Relaxed crystal structures

Li7O3 (P63/mmc), relaxed in r2SCAN:
{"group": "P6_3/mmc", "cell": {"a": 3.298, "c": 21.659}, "sites": [["Li", "2c", "1/3", "2/3", 0.25], ["Li", "4e", 0, 0, 0.1918], ["Li", "4f", "1/3", "2/3", 0.0627], ["Li", "4f", "1/3", "2/3", 0.6494], ["O", "2d", "1/3", "2/3", 0.75], ["O", "4f", "1/3", "2/3", 0.1442]]}

Li7O3 (R-3m), relaxed in r2SCAN:
{"group": "R-3m", "cell": {"a": 3.237, "c": 30.119}, "sites": [["Li", "3a", 0, 0, 0], ["Li", "6c", 0, 0, 0.2741], ["Li", "6c", 0, 0, 0.4339], ["Li", "6c", 0, 0, 0.1449], ["O", "6c", 0, 0, 0.0791], ["O", "3b", 0, 0, 0.5]]}

Li7O3 (R-3), relaxed in r2SCAN:
{"group": "R-3", "cell": {"a": 8.678, "c": 8.026}, "sites": [["Li", "6c", 0, 0, 0.2591], ["Li", "18f", 0.1444, 0.4283, 0.2495], ["Li", "18f", 0.1333, 0.4184, 0.7528], ["O", "18f", 0.1431, 0.4299, 0.002]]}

Li7O3 (P-3m1), relaxed in r2SCAN:
{"group": "P-3m1", "cell": {"a": 3.232, "c": 82.098}, "sites": [["O", "2d", "2/3", "1/3", 0.0161], ["O", "2c", 0, 0, 0.0482], ["O", "2d", "1/3", "2/3", 0.0804], ["O", "2d", "2/3", "1/3", 0.1126], ["O", "2c", 0, 0, 0.1447], ["O", "2d", "1/3", "2/3", 0.1769], ["O", "2d", "2/3", "1/3", 0.209], ["O", "2c", 0, 0, 0.2412], ["O", "2d", "1/3", "2/3", 0.2734], ["O", "2d", "2/3", "1/3", 0.3055], ["O", "2c", 0, 0, 0.3377], ["O", "2d", "1/3", "2/3", 0.3699], ["Li", "2d", "1/3", "2/3", 0.008], ["Li", "2d", "2/3", "1/3", 0.0402], ["Li", "2c", 0, 0, 0.0724], ["Li", "2d", "1/3", "2/3", 0.1045], ["Li", "2d", "2/3", "1/3", 0.1367], ["Li", "2c", 0, 0, 0.1688], ["Li", "2d", "1/3", "2/3", 0.201], ["Li", "2d", "2/3", "1/3", 0.2332], ["Li", "2c", 0, 0, 0.2653], ["Li", "2d", "1/3", "2/3", 0.2975], ["Li", "2d", "2/3", "1/3", 0.3297], ["Li", "2c", 0, 0, 0.3619], ["Li", "2c", 0, 0, 0.0241], ["Li", "2d", "1/3", "2/3", 0.0563], ["Li", "2d", "2/3", "1/3", 0.0884], ["Li", "2c", 0, 0, 0.1206], ["Li", "2d", "1/3", "2/3", 0.1528], ["Li", "2d", "2/3", "1/3", 0.1849], ["Li", "2c", 0, 0, 0.2171], ["Li", "2d", "1/3", "2/3", 0.2493], ["Li", "2d", "2/3", "1/3", 0.2814], ["Li", "2c", 0, 0, 0.3136], ["Li", "2d", "1/3", "2/3", 0.3457], ["Li", "2d", "2/3", "1/3", 0.3771], ["Li", "2d", "1/3", "2/3", 0.3975], ["Li", "2c", 0, 0, 0.4245], ["Li", "2d", "2/3", "1/3", 0.4548], ["Li", "2d", "1/3", "2/3", 0.4849]]}

Li7O3 (P4/nmm), relaxed in r2SCAN:
{"group": "P4/nmm", "origin": 2, "cell": {"a": 3.243, "c": 69.559}, "sites": [["O", "2c", 0.25, 0.25, 0.0164], ["O", "2c", 0.75, 0.75, 0.0493], ["O", "2c", 0.25, 0.25, 0.0821], ["O", "2c", 0.75, 0.75, 0.115], ["O", "2c", 0.25, 0.25, 0.1478], ["O", "2c", 0.75, 0.75, 0.1807], ["O", "2c", 0.25, 0.25, 0.2135], ["O", "2c", 0.75, 0.75, 0.2464], ["O", "2c", 0.25, 0.25, 0.2792], ["O", "2c", 0.75, 0.75, 0.3121], ["O", "2c", 0.25, 0.25, 0.3449], ["O", "2c", 0.75, 0.75, 0.3779], ["Li", "2a", 0.75, 0.25, 0], ["Li", "4f", 0.75, 0.25, 0.0329], ["Li", "4f", 0.75, 0.25, 0.0657], ["Li", "4f", 0.75, 0.25, 0.0986], ["Li", "4f", 0.75, 0.25, 0.1314], ["Li", "4f", 0.75, 0.25, 0.1643], ["Li", "4f", 0.75, 0.25, 0.1971], ["Li", "4f", 0.75, 0.25, 0.23], ["Li", "4f", 0.75, 0.25, 0.2628], ["Li", "4f", 0.75, 0.25, 0.2957], ["Li", "4f", 0.75, 0.25, 0.3285], ["Li", "4f", 0.75, 0.25, 0.3614], ["Li", "4f", 0.75, 0.25, 0.3942], ["Li", "2c", 0.75, 0.75, 0.4296], ["Li", "2c", 0.25, 0.25, 0.4576], ["Li", "2c", 0.75, 0.75, 0.4854]]}

Li7O3 (Pmmn), relaxed in r2SCAN:
{"group": "Pmmn", "origin": 2, "cell": {"a": 3.215, "b": 4.59, "c": 51.325}, "sites": [["Li", "2a", 0.25, 0.25, 0.0135], ["Li", "2a", 0.25, 0.25, 0.0721], ["Li", "2a", 0.25, 0.25, 0.8974], ["Li", "2a", 0.25, 0.25, 0.9551], ["Li", "4e", 0.25, 0, 0.2634], ["Li", "4e", 0.25, 0.0001, 0.3265], ["Li", "4e", 0.25, 0.0001, 0.3896], ["Li", "4e", 0.25, 0.0001, 0.4527], ["Li", "4e", 0.25, 0.0001, 0.5158], ["Li", "4e", 0.25, 0.0001, 0.5789], ["Li", "4e", 0.25, 0.0001, 0.6419], ["Li", "4e", 0.25, 0.0001, 0.705], ["Li", "4e", 0.25, 0.0002, 0.7681], ["Li", "4e", 0.25, 0.5006, 0.2003], ["Li", "4e", 0.25, 0.5009, 0.8311], ["Li", "4e", 0.25, 0.5094, 0.1374], ["O", "2a", 0.25, 0.25, 0.1683], ["O", "2a", 0.25, 0.25, 0.2318], ["O", "2a", 0.25, 0.25, 0.295], ["O", "2a", 0.25, 0.25, 0.3581], ["O", "2a", 0.25, 0.25, 0.4211], ["O", "2a", 0.25, 0.25, 0.4842], ["O", "2a", 0.25, 0.25, 0.5473], ["O", "2a", 0.25, 0.25, 0.6104], ["O", "2a", 0.25, 0.25, 0.6735], ["O", "2a", 0.25, 0.25, 0.7365], ["O", "2a", 0.25, 0.25, 0.7994], ["O", "2a", 0.25, 0.25, 0.8612]]}

Li7O3 (P2/m), relaxed in r2SCAN:
{"group": "P2/m", "cell": {"a": 5.581, "b": 3.216, "c": 42.504, "beta": 91.36}, "sites": [["O", "2m", 0.3389, 0, 0.0311], ["O", "2n", 0.8389, 0.5, 0.0311], ["O", "2m", 0.0167, 0, 0.0934], ["O", "2n", 0.5166, 0.5, 0.0934], ["O", "2m", 0.6943, 0, 0.1557], ["O", "2n", 0.1945, 0.5, 0.1557], ["O", "2m", 0.3726, 0, 0.2181], ["O", "2n", 0.8717, 0.5, 0.2178], ["O", "2m", 0.0476, 0, 0.2798], ["O", "2n", 0.5525, 0.5, 0.2808], ["O", "2m", 0.7309, 0, 0.3468], ["O", "2n", 0.2245, 0.5, 0.34], ["Li", "2m", 0.6694, 0, 0.0156], ["Li", "2n", 0.1694, 0.5, 0.0156], ["Li", "2m", 0.3472, 0, 0.0778], ["Li", "2n", 0.8472, 0.5, 0.0778], ["Li", "2m", 0.0249, 0, 0.1401], ["Li", "2n", 0.5249, 0.5, 0.1401], ["Li", "2m", 0.7027, 0, 0.2023], ["Li", "2n", 0.2027, 0.5, 0.2025], ["Li", "2m", 0.3806, 0, 0.2645], ["Li", "2n", 0.8803, 0.5, 0.2648], ["Li", "2m", 0.0577, 0, 0.3252], ["Li", "2n", 0.5577, 0.5, 0.3303], ["Li", "2m", 0.0083, 0, 0.0467], ["Li", "2n", 0.5083, 0.5, 0.0467], ["Li", "2m", 0.6861, 0, 0.109], ["Li", "2n", 0.1861, 0.5, 0.109], ["Li", "2m", 0.3638, 0, 0.1713], ["Li", "2n", 0.864, 0.5, 0.1712], ["Li", "2m", 0.0401, 0, 0.2335], ["Li", "2n", 0.5432, 0.5, 0.2336], ["Li", "2m", 0.7135, 0, 0.2963], ["Li", "2n", 0.2245, 0.5, 0.2952], ["Li", "2m", 0.3575, 0, 0.3598], ["Li", "2n", 0.9251, 0.5, 0.358], ["Li", "2m", 0.7288, 0, 0.393], ["Li", "2n", 0.2317, 0.5, 0.4241], ["Li", "2n", 0.7382, 0.5, 0.4537], ["Li", "2m", 0.2467, 0, 0.484]]}

Li7O3 (P-3m1), relaxed in r2SCAN:
{"group": "P-3m1", "cell": {"a": 3.221, "c": 85.169}, "sites": [["O", "2d", "2/3", "1/3", 0.0155], ["O", "2c", 0, 0, 0.0466], ["O", "2d", "1/3", "2/3", 0.0776], ["O", "2d", "2/3", "1/3", 0.1087], ["O", "2c", 0, 0, 0.1398], ["O", "2d", "1/3", "2/3", 0.1708], ["O", "2d", "2/3", "1/3", 0.2019], ["O", "2c", 0, 0, 0.233], ["O", "2d", "1/3", "2/3", 0.264], ["O", "2d", "2/3", "1/3", 0.2951], ["O", "2c", 0, 0, 0.3261], ["O", "2d", "1/3", "2/3", 0.3573], ["Li", "2d", "1/3", "2/3", 0.0078], ["Li", "2d", "2/3", "1/3", 0.0388], ["Li", "2c", 0, 0, 0.0699], ["Li", "2d", "1/3", "2/3", 0.1009], ["Li", "2d", "2/3", "1/3", 0.132], ["Li", "2c", 0, 0, 0.1631], ["Li", "2d", "1/3", "2/3", 0.1941], ["Li", "2d", "2/3", "1/3", 0.2252], ["Li", "2c", 0, 0, 0.2562], ["Li", "2d", "1/3", "2/3", 0.2873], ["Li", "2d", "2/3", "1/3", 0.3184], ["Li", "2c", 0, 0, 0.3495], ["Li", "2c", 0, 0, 0.0233], ["Li", "2d", "1/3", "2/3", 0.0544], ["Li", "2d", "2/3", "1/3", 0.0854], ["Li", "2c", 0, 0, 0.1165], ["Li", "2d", "1/3", "2/3", 0.1475], ["Li", "2d", "2/3", "1/3", 0.1786], ["Li", "2c", 0, 0, 0.2097], ["Li", "2d", "1/3", "2/3", 0.2407], ["Li", "2d", "2/3", "1/3", 0.2718], ["Li", "2c", 0, 0, 0.3028], ["Li", "2d", "1/3", "2/3", 0.3339], ["Li", "2d", "2/3", "1/3", 0.3649], ["Li", "2c", 0, 0, 0.3999], ["Li", "2d", "1/3", "2/3", 0.4276], ["Li", "2c", 0, 0, 0.4565], ["Li", "2d", "2/3", "1/3", 0.4854]]}

Li7O3 (Pmmn), relaxed in r2SCAN:
{"group": "Pmmn", "origin": 2, "cell": {"a": 3.206, "b": 4.609, "c": 25.908}, "sites": [["O", "2a", 0.25, 0.25, 0.0313], ["O", "2a", 0.75, 0.75, 0.0937], ["O", "2a", 0.25, 0.25, 0.1565], ["O", "2a", 0.75, 0.75, 0.2184], ["O", "2a", 0.25, 0.25, 0.2825], ["O", "2a", 0.75, 0.75, 0.3407], ["Li", "4e", 0.75, -0.0001, 0.0313], ["Li", "4e", 0.25, 0, 0.0938], ["Li", "4e", 0.75, -0.0003, 0.1563], ["Li", "4e", 0.25, -0.0006, 0.2189], ["Li", "4e", 0.75, 0.0008, 0.2812], ["Li", "4e", 0.25, 0.5095, 0.3437], ["Li", "2a", 0.75, 0.75, 0.4124], ["Li", "2a", 0.25, 0.25, 0.4735]]}
